Relaxed structures from a DFT study of the asymmetric 90° grain boundary (1 0 1)/(1 1 -2) in MnP-type RhSi

They can include metastable forms and reference structures, such as a clean host or a free molecule. Learned potentials proposed many of the starting structures, and made any amorphous part.

A form of the boundary (120 Rh and 120 Si atoms), relaxed in r2SCAN:
240
Lattice="8.9986 0 0.0042 -4.2659 11.698 0.0072 -0.8977 1.4317 31.4214" pbc="T T T"
Rh 2.813 1.844 0.832
Rh 7.296 1.848 0.823
Rh 1.749 4.777 0.843
Rh 6.237 4.769 0.832
Rh 5.126 7.708 0.847
Rh 4.057 10.639 0.849
Rh 0.635 7.718 0.871
Rh -0.425 10.64 0.863
Si 0.562 2.686 1.053
Si -0.501 5.616 1.079
Si -1.61 8.542 1.097
Si -2.678 11.469 1.073
Si 5.07 1.045 1.537
Si 4.018 3.95 1.536
Si 2.907 6.874 1.592
Si 1.826 9.819 1.586
Si 7.334 0.237 2.628
Si 6.32 3.142 2.601
Si 5.261 6.074 2.602
Si 4.135 9.007 2.61
Si 1.833 1.502 3.057
Si 0.786 4.38 3.07
Si -0.352 7.35 3.138
Si -1.435 10.312 3.074
Rh -0.416 2.304 3.304
Rh 4.096 2.327 3.313
Rh -1.452 5.217 3.325
Rh 3.057 5.204 3.341
Rh -2.61 8.205 3.33
Rh -3.679 11.146 3.319
Rh 0.843 11.162 3.338
Rh 1.898 8.193 3.359
Rh 7.248 0.23 5.049
Rh 2.719 0.259 5.008
Rh 1.747 3.043 5.002
Rh 6.237 3.058 5.009
Rh 0.756 5.917 5.026
Rh 5.221 6.012 5.024
Rh 4.02 9.02 5.016
Rh -0.512 9.129 4.97
Si 4.02 3.903 5.233
Si 2.967 6.872 5.229
Si 1.767 9.859 5.249
Si 4.988 1.019 5.302
Si -0.464 2.222 5.715
Si -1.541 5.183 5.715
Si -2.677 8.159 5.747
Si -3.782 11.128 5.732
Si -0.187 7.389 6.543
Si 0.797 4.35 6.773
Si -1.449 10.367 6.808
Si 1.816 1.498 6.898
Si 4.285 5.635 7.207
Si 3.042 8.692 7.183
Si 5.319 2.669 7.318
Rh 7.57 3.543 7.386
Rh 3.053 3.588 7.429
Rh 5.363 9.528 7.424
Si 2.018 11.575 7.421
Rh 0.746 9.457 7.451
Rh 8.575 0.642 7.622
Rh 4.021 0.663 7.594
Rh 2.138 6.495 7.625
Rh 6.528 6.475 7.564
Si -1.191 8.075 8.646
Rh 5.228 4.306 9.13
Rh 0.806 4.188 9.154
Si -1.314 4.999 9.224
Rh 2.981 10.103 9.168
Si 0.761 1.8 9.347
Rh -1.559 10.254 9.261
Si 3.102 7.653 9.496
Si -3.823 10.965 9.526
Si 2.978 5.009 9.574
Rh 3.078 2.475 9.874
Rh 0.864 8.338 9.895
Rh 7.526 2.587 9.957
Rh 5.341 8.499 10.004
Si -0.106 12.031 10.006
Si 6.172 6.398 10.23
Si 5.261 2.535 10.858
Si -1.369 8.496 11.079
Rh -0.505 6.22 11.179
Rh -2.59 12.174 11.218
Rh 4.044 6.332 11.284
Rh 1.93 12.102 11.31
Si -0.282 3.815 11.514
Si 1.991 9.705 11.471
Si -0.553 1.18 11.653
Si 1.755 7.037 11.681
Rh 6.4 4.539 11.864
Rh 1.944 4.576 11.859
Rh -0.268 10.457 11.932
Rh 4.256 10.453 11.906
Si 2.929 2.394 12.208
Si 5.234 8.316 12.342
Si 4.147 4.618 12.972
Si -2.52 10.538 12.992
Rh 0.664 2.484 13.289
Rh 5.135 2.466 13.3
Rh 2.974 8.346 13.334
Rh -1.542 8.382 13.427
Si -1.41 5.875 13.495
Si 0.985 11.719 13.541
Si 7.386 3.237 13.723
Si 0.73 9.104 13.761
Rh 0.835 6.61 13.942
Rh 2.974 0.751 13.968
Rh 7.493 0.783 13.985
Rh 5.34 6.59 13.974
Si 1.852 4.454 14.278
Si 4.179 10.303 14.315
Si 0.706 0.831 15.042
Si 3.076 6.664 15.062
Rh -0.415 4.516 15.35
Rh 4.069 4.496 15.36
Rh -2.596 10.375 15.412
Rh 1.924 10.39 15.407
Si 4.185 2.035 15.604
Si -2.493 7.888 15.65
Si 6.343 5.266 15.771
Si -0.335 11.119 15.817
Rh 1.925 2.764 16.014
Rh 6.446 2.779 16.009
Rh 4.265 8.638 16.071
Rh -0.219 8.658 16.061
Si 0.774 6.49 16.358
Si 3.144 12.324 16.378
Si -0.329 2.852 17.106
Si 1.998 8.701 17.143
Rh -1.49 6.564 17.447
Rh -3.643 12.371 17.436
Rh 3.014 6.544 17.479
Rh 0.876 12.404 17.453
Si 3.12 4.05 17.66
Si -3.536 9.917 17.698
Si 2.864 1.436 17.88
Si 5.26 7.279 17.925
Rh 5.392 4.773 17.994
Rh 0.876 4.809 18.086
Rh -1.285 10.688 18.121
Rh 3.186 10.67 18.132
Si 6.37 2.616 18.429
Si -0.297 8.536 18.449
Si -1.384 4.838 19.079
Si 0.921 10.761 19.212
Rh -0.406 2.702 19.515
Rh 4.118 2.698 19.489
Rh -2.55 8.616 19.557
Rh 1.905 8.578 19.562
Si 2.095 6.117 19.74
Si -4.595 11.974 19.764
Si 1.858 3.45 19.949
Si 4.132 9.339 19.907
Rh 1.92 1.052 20.111
Rh -0.194 6.822 20.137
Rh 6.44 0.981 20.203
Rh 4.355 6.934 20.242
Si 5.219 4.658 20.342
Si -1.411 10.619 20.562
Si -2.322 6.757 21.191
Si 3.956 1.124 21.415
Rh -1.491 4.656 21.417
Rh 2.986 4.817 21.526
Rh -3.676 10.568 21.463
Rh 0.772 10.68 21.547
Si 0.872 8.145 21.847
Si 7.673 2.19 21.895
Si 0.748 5.501 21.925
Si 3.089 11.355 22.074
Rh 5.409 2.901 22.159
Si 5.164 8.156 22.196
Rh 0.869 3.051 22.253
Rh -1.378 8.849 22.291
Rh 3.044 8.966 22.267
Si 5.04 5.08 22.774
Rh 1.712 6.659 23.796
Rh -4.725 12.513 23.798
Rh -0.171 12.491 23.827
Rh -2.678 6.679 23.857
Si 1.832 1.579 23.999
Rh -1.513 3.626 23.996
Rh 3.104 3.697 23.969
Rh -3.72 9.611 24.035
Rh 0.797 9.567 23.992
Si -1.469 10.485 24.103
Si 0.808 4.462 24.238
Si -0.435 7.52 24.214
Si 2.034 11.656 24.522
Si 5.299 2.787 24.612
Si 3.053 8.804 24.648
Si 4.036 5.766 24.878
Si 7.632 2.026 25.689
Si 6.527 4.995 25.674
Si 5.391 7.971 25.705
Si 4.314 10.932 25.705
Si -1.139 12.135 26.119
Si 2.083 3.296 26.171
Si 0.883 6.282 26.192
Si -0.17 9.252 26.187
Rh 0.868 1.227 26.364
Rh -0.17 4.134 26.404
Rh -1.371 7.142 26.397
Rh 3.094 7.237 26.395
Rh -2.388 10.097 26.411
Rh 2.103 10.111 26.419
Rh 1.131 12.895 26.412
Rh 4.362 4.026 26.451
Rh 3.007 1.992 28.083
Rh 7.529 2.008 28.102
Rh 6.46 4.95 28.091
Rh 1.952 4.961 28.062
Rh 5.302 7.938 28.095
Rh 0.793 7.951 28.08
Rh -0.246 10.828 28.108
Rh 4.266 10.85 28.117
Si 5.285 2.842 28.347
Si 4.202 5.805 28.283
Si 3.064 8.774 28.351
Si 2.016 11.652 28.364
Si -0.285 4.147 28.811
Si -1.411 7.081 28.818
Si -2.47 10.013 28.819
Si -3.485 12.918 28.792
Si 2.024 3.335 29.835
Si 0.943 6.28 29.829
Si -0.168 9.204 29.885
Si -1.22 12.109 29.884
Si 6.528 1.685 30.348
Si 5.46 4.613 30.323
Si 4.351 7.539 30.341
Si 3.288 10.469 30.367
Rh 3.215 5.436 30.549
Rh -0.207 2.515 30.572
Rh 4.275 2.514 30.558
Rh -1.276 5.446 30.574
Rh -2.387 8.385 30.589
Rh 2.1 8.378 30.578
Rh -3.447 11.307 30.598
Rh 1.037 11.311 30.589

A form of the boundary (120 Rh and 120 Si atoms), relaxed in r2SCAN:
240
Lattice="8.9986 0 0.0063 -4.2659 11.698 0.0066 -1.0101 1.5817 31.4286" pbc="T T T"
Rh 2.776 1.868 0.837
Rh 0.652 7.689 0.822
Rh 5.152 7.695 0.845
Rh -0.411 10.623 0.834
Rh 7.287 1.865 0.855
Rh 1.711 4.786 0.85
Rh 6.222 4.785 0.866
Rh 4.093 10.63 0.851
Si 5.04 2.696 1.091
Si 3.971 5.614 1.097
Si 2.909 8.537 1.081
Si 1.851 11.466 1.077
Si -1.571 6.875 1.54
Si 0.555 1.042 1.56
Si -0.515 3.967 1.569
Si -2.644 9.803 1.555
Si 2.866 0.226 2.583
Si 1.799 3.159 2.614
Si 0.728 6.085 2.612
Si -0.33 8.992 2.584
Si 6.319 1.492 3.105
Si 5.226 4.425 3.123
Si 4.162 7.348 3.094
Si 3.116 10.268 3.097
Rh -0.43 2.338 3.332
Rh 4.062 2.316 3.323
Rh -1.515 5.27 3.349
Rh 2.992 5.268 3.348
Rh -2.567 8.152 3.309
Rh 1.915 8.181 3.317
Rh -3.626 11.11 3.326
Rh 0.883 11.11 3.32
Rh 1.689 3.123 5.017
Rh 6.209 3.103 5.01
Rh 0.64 6.081 5.019
Rh -0.425 8.96 4.98
Rh 4.049 8.963 4.986
Rh -1.454 11.876 4.994
Rh 5.107 6.102 5.083
Rh 3.04 11.877 5.064
Si -0.536 3.965 5.226
Si -1.62 6.884 5.246
Si -2.69 9.741 5.159
Si 0.549 1.04 5.257
Si 4.009 2.254 5.72
Si 0.79 11.115 5.724
Si 2.865 5.234 5.775
Si 1.849 8.153 5.768
Si 5.215 4.423 6.759
Si 3.133 10.247 6.845
Si 6.389 1.52 6.862
Si 4.114 7.37 6.901
Si -2.411 11.31 7.068
Si -0.281 5.725 7.226
Si -1.371 8.673 7.176
Si 0.698 2.786 7.276
Rh 3.015 3.531 7.41
Rh 7.455 3.713 7.439
Rh 5.327 9.354 7.444
Rh 0.877 9.536 7.409
Rh -0.282 0.627 7.63
Rh 4.09 0.678 7.571
Rh 1.91 6.52 7.576
Rh -2.474 6.564 7.623
Si 1.848 0.874 9
Rh 0.64 4.398 9.142
Si 3.203 5.252 9.092
Rh -1.48 10.201 9.099
Rh 5.226 4.271 9.193
Rh 2.973 10.26 9.224
Si 5.185 1.879 9.345
Si -1.53 7.739 9.52
Si 0.748 10.985 9.483
Si -1.599 5.099 9.594
Rh 7.505 2.544 9.881
Rh 2.931 2.743 9.985
Rh 5.287 8.526 9.983
Rh 0.721 8.579 9.998
Si 4.195 12.089 10.062
Si 1.608 6.49 10.18
Si 0.649 2.711 10.934
Si 3.023 8.555 10.867
Rh 3.925 6.355 11.227
Rh 1.846 12.245 11.212
Rh -0.539 6.417 11.295
Rh -2.612 12.264 11.308
Si -2.512 9.816 11.454
Si 4.142 3.961 11.585
Si 3.917 1.308 11.686
Si 6.183 7.141 11.686
Rh 1.819 4.666 11.918
Rh 6.356 4.693 11.917
Rh 4.207 10.515 11.898
Rh -0.281 10.554 11.909
Si 7.327 2.495 12.22
Si 0.686 8.387 12.315
Si -0.432 4.714 12.997
Si 1.951 10.586 12.965
Rh 0.562 2.566 13.338
Rh 5.09 2.59 13.345
Rh -1.569 8.435 13.322
Rh 2.925 8.412 13.32
Si 3.042 5.956 13.537
Si -3.594 11.79 13.557
Si 5.178 9.187 13.732
Si 2.812 3.323 13.766
Rh 7.415 0.824 13.956
Rh 2.934 0.853 13.971
Rh 0.784 6.662 13.971
Rh 5.283 6.708 13.971
Si 6.28 4.543 14.321
Si -0.356 10.383 14.306
Si -1.481 6.75 15.047
Si 5.154 0.895 15.058
Rh -0.496 4.584 15.4
Rh 4.01 4.616 15.397
Rh 1.874 10.432 15.381
Rh -2.614 10.455 15.386
Si -0.386 2.111 15.618
Si 1.987 7.961 15.608
Si 1.758 5.344 15.82
Si 4.131 11.195 15.81
Rh 1.87 2.873 16.047
Rh 6.359 2.85 16.042
Rh -0.266 8.69 16.031
Rh 4.241 8.721 16.028
Si 5.225 6.556 16.381
Si -1.409 12.41 16.37
Si 4.1 2.922 17.122
Si -2.535 8.762 17.107
Rh -1.538 6.597 17.457
Rh 2.961 6.643 17.457
Rh -3.67 12.481 17.472
Rh 0.81 12.453 17.457
Si -1.433 4.119 17.696
Si 0.933 9.982 17.663
Si 7.338 1.515 17.871
Si 0.703 7.35 17.891
Rh 0.82 4.893 18.108
Rh 5.314 4.87 18.106
Rh -1.346 10.715 18.083
Rh 3.183 10.739 18.09
Si 4.177 8.591 18.431
Si 1.794 2.72 18.463
Si 3.058 4.918 19.113
Si -3.582 10.81 19.208
Rh -0.462 2.79 19.53
Rh 4.026 2.751 19.519
Rh -2.612 8.613 19.511
Rh 1.926 8.639 19.51
Si -2.438 6.165 19.742
Si -0.173 11.998 19.742
Si -0.397 9.345 19.843
Si 6.257 3.49 19.974
Rh 6.357 1.041 20.12
Rh 4.283 6.889 20.133
Rh 1.899 1.061 20.216
Rh -0.18 6.951 20.201
Si 3.096 10.594 20.494
Si 0.722 4.751 20.561
Si 2.137 6.815 21.249
Si -0.45 1.217 21.366
Rh 3.024 4.727 21.43
Rh -1.543 4.78 21.445
Rh 0.813 10.562 21.443
Rh -3.76 10.762 21.547
Si 5.344 8.206 21.834
Si 2.997 2.321 21.945
Si 5.275 5.567 21.908
Si -1.44 11.426 22.083
Rh 0.772 3.046 22.204
Rh -1.482 9.034 22.235
Rh 5.224 3.104 22.329
Si 0.542 8.053 22.336
Rh 3.105 8.907 22.286
Si 1.896 12.432 22.428
Rh -2.78 6.742 23.799
Rh 4.027 12.679 23.798
Rh 1.834 6.786 23.852
Rh -0.345 12.627 23.858
Rh 2.868 3.769 24.019
Rh -1.582 3.952 23.984
Rh -3.71 9.592 23.989
Rh 0.729 9.775 24.018
Si 4.026 7.58 24.202
Si 3.047 10.519 24.152
Si 5.115 4.633 24.252
Si 6.156 1.996 24.36
Si -0.37 5.936 24.527
Si 0.612 3.059 24.583
Si -2.644 11.785 24.566
Si -1.47 8.883 24.669
Si 2.955 2.191 25.704
Si 1.896 5.152 25.66
Si 0.879 8.071 25.653
Si -0.264 11.052 25.708
Si 5.365 6.421 26.182
Si 4.281 9.34 26.202
Si 3.195 12.266 26.171
Si 6.434 3.565 26.269
Rh -1.362 7.203 26.345
Rh 0.704 1.428 26.364
Rh 5.199 1.43 26.434
Rh -0.304 4.343 26.442
Rh 4.169 4.346 26.448
Rh 3.105 7.224 26.409
Rh -2.465 10.202 26.418
Rh 2.055 10.183 26.411
Rh 2.862 2.196 28.108
Rh 7.371 2.196 28.102
Rh 1.829 5.125 28.111
Rh 6.312 5.153 28.119
Rh 0.752 8.037 28.08
Rh 5.259 8.036 28.079
Rh -0.317 10.989 28.105
Rh 4.175 10.968 28.096
Si 0.629 3.038 28.331
Si -0.417 5.958 28.334
Si -1.481 8.881 28.305
Si -2.575 11.813 28.323
Si 4.075 4.313 28.844
Si 3.016 7.221 28.816
Si 1.946 10.146 28.814
Si 0.879 13.08 28.845
Si 6.389 3.503 29.873
Si 5.315 6.431 29.888
Si 4.26 9.339 29.859
Si 3.19 12.264 29.869
Si 0.836 4.769 30.347
Si -0.226 7.692 30.331
Si -1.296 10.609 30.337
Si 1.894 1.84 30.351
Rh -0.349 2.676 30.577
Rh 4.156 2.683 30.594
Rh -1.408 5.611 30.583
Rh 3.093 5.616 30.606
Rh -2.478 8.521 30.562
Rh 2.034 8.52 30.578
Rh -3.542 11.441 30.573
Rh 0.969 11.438 30.591

A form of the boundary (120 Rh and 120 Si atoms), relaxed in r2SCAN:
240
Lattice="8.9986 0 0.0053 -4.2659 11.698 0.0006 2.4364 4.0995 31.3259" pbc="T T T"
Rh 5.666 6.311 0.8
Rh 0.146 9.187 0.82
Rh 4.618 9.197 0.828
Rh 7.855 0.348 0.861
Rh 3.328 0.383 0.866
Rh 2.233 3.309 0.867
Rh 6.735 3.281 0.862
Rh 1.187 6.233 0.855
Si -1.054 7.097 1.047
Si 1.097 1.231 1.138
Si 0.005 4.125 1.106
Si -2.117 10.008 1.069
Si 3.441 5.469 1.532
Si 2.391 8.343 1.531
Si 1.357 11.229 1.53
Si 4.484 2.481 1.636
Si 5.744 4.667 2.514
Si 6.886 1.653 2.579
Si 4.673 7.557 2.614
Si 3.667 10.456 2.647
Si 0.18 5.907 3.074
Si -0.818 8.809 3.055
Si -1.882 11.692 3.145
Si 1.232 2.984 3.17
Rh 7.972 3.824 3.321
Rh 3.451 3.916 3.314
Rh -2.055 6.812 3.265
Rh 2.452 6.758 3.324
Rh -3.085 9.611 3.326
Rh 1.435 9.605 3.335
Rh 4.635 0.723 3.361
Rh 0.221 0.838 3.418
Si 4.816 2.619 4.792
Rh 5.655 4.851 4.823
Rh 6.867 1.46 4.93
Rh 1.083 4.705 5.028
Rh 0.071 7.448 5.012
Rh 4.54 7.519 5.043
Rh -0.897 10.322 5.033
Rh 3.576 10.364 5.06
Rh 2.243 1.939 5.326
Si 2.32 8.3 5.262
Si 1.309 11.215 5.308
Si 3.38 5.362 5.384
Si 7.655 3.83 5.679
Si 6.838 6.672 5.728
Si 5.804 9.531 5.725
Si 9.007 0.829 5.907
Si -1.929 11.666 6.643
Si 0.941 3.215 6.831
Si -0.897 8.721 6.799
Rh 4.269 3.474 6.866
Si 0.105 5.903 6.92
Si 5.636 1.524 7.072
Si 2.611 10.041 7.263
Rh 7.891 2.282 7.432
Si 3.663 7.121 7.351
Rh 5.93 7.945 7.449
Rh 1.341 7.993 7.447
Rh 6.898 5.056 7.63
Rh 4.902 10.763 7.566
Rh 0.369 10.939 7.615
Rh 2.284 5.179 7.682
Si 2.882 2.1 7.88
Si 4.612 4.971 8.735
Si -2.078 10.632 8.871
Rh 5.624 2.709 9.21
Rh 1.094 2.852 9.224
Rh -0.958 8.627 9.218
Rh 3.453 8.664 9.166
Si -0.94 6.16 9.364
Si 7.802 3.552 9.518
Si 1.474 11.985 9.451
Si 1.244 9.324 9.589
Rh 5.784 6.843 9.844
Rh -0.866 12.575 9.751
Rh 1.314 6.844 9.899
Rh 3.711 12.704 9.902
Si 4.665 10.543 10.041
Si 2.3 4.688 10.083
Si 3.557 6.915 10.866
Si -3.079 12.759 10.852
Rh 4.493 4.724 11.185
Rh -0.015 4.774 11.22
Rh 2.388 10.61 11.232
Rh -2.122 10.587 11.257
Si 4.622 2.261 11.4
Si 7.002 8.133 11.45
Si 6.739 5.494 11.618
Si 0.143 11.322 11.652
Rh 4.732 8.858 11.845
Rh 2.372 3.002 11.856
Rh 6.871 3.037 11.872
Rh 0.267 8.861 11.871
Si 1.237 6.685 12.23
Si 3.597 12.563 12.225
Si 9.105 3.068 12.923
Si 2.487 8.905 12.945
Rh 3.471 6.734 13.269
Rh 7.971 6.761 13.265
Rh 1.335 12.618 13.273
Rh 5.832 12.595 13.274
Si 3.573 4.268 13.491
Si 5.942 10.127 13.507
Si 5.714 7.508 13.686
Si -0.917 13.362 13.682
Rh 1.313 5.005 13.927
Rh 5.824 5.026 13.908
Rh -0.797 10.875 13.927
Rh 3.688 10.851 13.918
Si 6.814 2.865 14.259
Si 0.19 8.71 14.269
Si 8.049 5.077 14.994
Si 1.426 10.93 15.006
Rh 4.552 2.936 15.34
Rh 9.039 2.911 15.34
Rh 2.412 8.763 15.35
Rh 6.92 8.781 15.334
Si 2.522 6.287 15.562
Si 4.892 12.138 15.564
Si 2.296 3.667 15.76
Si 4.665 9.519 15.762
Rh 0.268 7.024 15.989
Rh 4.775 7.043 15.974
Rh -1.851 12.894 15.984
Rh 2.635 12.87 15.984
Si 5.762 4.876 16.318
Si -0.862 10.728 16.329
Si 6.997 7.096 17.055
Si 0.373 12.941 17.064
Rh 7.985 4.931 17.396
Rh 3.499 4.955 17.405
Rh 1.364 10.78 17.415
Rh 5.874 10.801 17.396
Si 8.104 2.444 17.641
Si 1.473 8.298 17.637
Si 1.246 5.678 17.816
Si 3.615 11.537 17.832
Rh 1.356 3.211 18.049
Rh 5.852 3.188 18.051
Rh -0.783 9.045 18.058
Rh 3.716 9.072 18.054
Si 4.701 6.901 18.378
Si -1.917 12.738 18.4
Si 3.591 3.243 19.099
Si 5.951 9.121 19.094
Rh 2.455 6.947 19.478
Rh 6.921 6.945 19.452
Rh 0.316 12.769 19.451
Rh 4.815 12.804 19.467
Si 7.044 4.484 19.672
Si 0.449 10.312 19.706
Si 0.186 7.673 19.874
Si 2.566 13.545 19.923
Rh 4.8 5.196 20.091
Rh 9.31 5.219 20.067
Rh 7.203 11.032 20.103
Rh 2.695 11.082 20.138
Si 10.266 3.047 20.471
Si 3.63 8.89 20.457
Si 4.888 11.118 21.24
Si 2.522 5.263 21.282
Rh 3.477 3.101 21.421
Rh 5.873 8.961 21.424
Rh 1.403 8.963 21.48
Rh 8.054 3.231 21.573
Si 5.943 6.482 21.734
Si -0.614 12.254 21.806
Si 5.714 3.821 21.873
Si 8.128 9.646 21.959
Rh 8.146 7.178 22.105
Rh 6.093 12.954 22.099
Rh 1.564 13.097 22.114
Rh 3.734 7.142 22.157
Si 9.266 5.174 22.452
Si 2.576 10.835 22.588
Si 4.306 13.706 23.444
Rh 4.904 10.627 23.641
Rh 6.819 4.867 23.708
Rh 0.29 10.75 23.694
Rh 2.285 5.043 23.757
Rh 5.846 7.813 23.876
Rh 1.258 7.86 23.875
Rh -0.704 13.524 23.891
Si 3.525 8.685 23.972
Si 4.576 5.764 24.061
Si 1.552 14.282 24.251
Si 7.083 9.903 24.403
Si 8.085 7.084 24.524
Rh 2.918 12.332 24.458
Si 6.247 12.59 24.492
Si 9.116 4.14 24.68
Si -1.819 14.977 25.417
Si 1.384 6.275 25.598
Si 0.35 9.134 25.596
Si -0.467 11.976 25.644
Si 3.808 10.444 25.94
Si 5.878 4.591 26.015
Rh 4.945 13.866 25.997
Si 4.868 7.506 26.062
Rh 3.612 5.442 26.264
Rh 8.085 5.484 26.29
Rh 2.647 8.287 26.281
Rh 7.117 8.358 26.311
Rh 6.105 11.101 26.295
Rh 0.32 14.346 26.394
Rh 1.532 10.955 26.501
Si 2.372 13.187 26.532
Rh 6.967 14.968 27.906
Rh 1.274 6.195 27.992
Rh 5.753 6.201 27.988
Rh 4.736 9.048 27.999
Rh 3.736 11.89 28.009
Rh -0.785 11.982 28.002
Rh 2.553 15.082 27.962
Rh 0.244 8.994 28.053
Si 9.07 4.114 28.178
Si 7.007 9.899 28.249
Si 5.956 12.822 28.154
Si 8.005 6.997 28.268
Si 3.521 5.35 28.676
Si 2.515 8.248 28.71
Si 0.302 14.153 28.745
Si 1.444 11.139 28.81
Si 2.704 13.325 29.687
Si 5.83 4.577 29.793
Si 4.796 7.463 29.793
Si 3.746 10.336 29.792
Si 7.183 11.681 30.217
Si 6.09 14.575 30.186
Si 9.305 5.798 30.255
Si 8.242 8.709 30.276
Rh 2.569 6.609 30.496
Rh 7.042 6.619 30.504
Rh 1.522 9.495 30.523
Rh 6.001 9.573 30.469
Rh 0.452 12.525 30.461
Rh 4.954 12.497 30.457
Rh 3.86 15.422 30.457
Rh -0.667 15.458 30.462
